Relaxed point defects in ZrTh7N8H8 (F-43m)

Each is one defect in a periodic cell, named by the atoms that it adds and removes. Nearby atoms may have rearranged, and its site needn't be the most stable one. Unless it was free, the lattice is the bulk crystal's, which may come from another functional.

One N vacancy (H32N31Th28Zr4, net moment 1 μB), relaxed in r2SCAN:
95
Lattice="0 11.058 0 -11.058 0 0 -11.058 11.058 11.058" pbc="T T T"
Th -5.525 0.009 0.009
Th -2.744 2.76 0.028
Th -11.049 5.534 0.009
Th -8.298 8.314 0.028
N -6.761 4.297 1.244
N -4.229 6.829 1.303
N -1.323 9.736 1.259
H -12.285 1.354 1.354
H -6.929 1.4 1.4
N -4.142 1.384 1.384
H -9.658 4.129 1.4
H -4.115 4.132 1.4
N -12.413 4.152 1.408
H -12.451 6.933 1.404
N -9.674 6.916 1.384
H -6.926 6.943 1.4
N -6.906 9.703 1.408
H -4.125 9.665 1.404
H -9.704 9.831 1.354
Th -5.524 2.772 2.772
Th -13.823 5.523 2.77
Th -8.286 5.534 2.772
Th -11.03 8.314 2.76
Th -5.535 8.293 2.77
Th -13.802 11.086 2.76
Th -11.07 2.852 2.852
Th -8.207 11.047 2.852
H -6.924 4.134 4.134
H -15.185 6.931 4.132
H -9.658 6.943 4.132
H -12.442 9.674 4.121
H -15.173 12.458 4.132
H -9.658 12.458 4.129
H -12.455 4.174 4.174
N -4.156 4.155 4.155
N -12.346 6.845 4.227
N -6.903 6.902 4.155
N -9.65 9.703 4.152
H -6.884 9.661 4.174
N -15.271 9.77 4.227
N -12.413 12.466 4.152
N -9.814 4.297 4.297
N -6.761 12.302 4.297
Th -16.582 5.534 5.534
Zr -11.068 5.546 5.546
Th -13.819 8.297 5.539
Th -8.288 8.293 5.523
Zr -16.57 11.048 5.546
Th -11.049 11.067 5.534
Th -13.823 13.828 5.523
Th -8.286 13.83 5.534
N -9.756 6.829 6.829
N -17.889 9.77 6.845
N -15.287 12.361 6.829
N -12.346 15.285 6.845
H -17.984 6.931 6.931
N -15.208 6.908 6.908
H -12.449 6.907 6.907
H -15.209 9.667 6.907
N -12.433 9.683 6.893
H -9.654 9.665 6.933
N -9.674 12.442 6.916
H -17.984 12.458 6.943
H -12.451 12.462 6.933
H -15.185 15.19 6.931
H -9.658 15.19 6.943
N -6.903 15.213 6.902
Th -16.577 8.297 8.297
Th -11.077 8.274 8.274
Th -13.842 11.039 8.274
Th -19.356 11.086 8.314
Th -16.593 13.828 8.293
Th -11.03 13.818 8.314
Th -19.346 16.581 8.293
Th -13.819 16.597 8.297
H -17.995 9.674 9.674
N -15.223 9.683 9.683
H -12.449 9.667 9.667
N -9.799 9.736 9.736
N -12.381 12.317 9.736
N -17.964 12.466 9.703
H -15.183 12.462 9.665
N -20.708 15.21 9.703
H -17.942 15.232 9.661
H -12.442 15.179 9.674
H -20.712 17.991 9.665
H -15.209 17.965 9.667
N -12.433 17.951 9.683
H -20.762 12.412 9.831
N -15.271 15.285 9.77
N -17.889 17.903 9.77
Zr -11.19 10.926 10.926
Th -19.265 13.91 11.047
Zr -16.57 16.604 11.048
Th -13.842 19.332 11.039
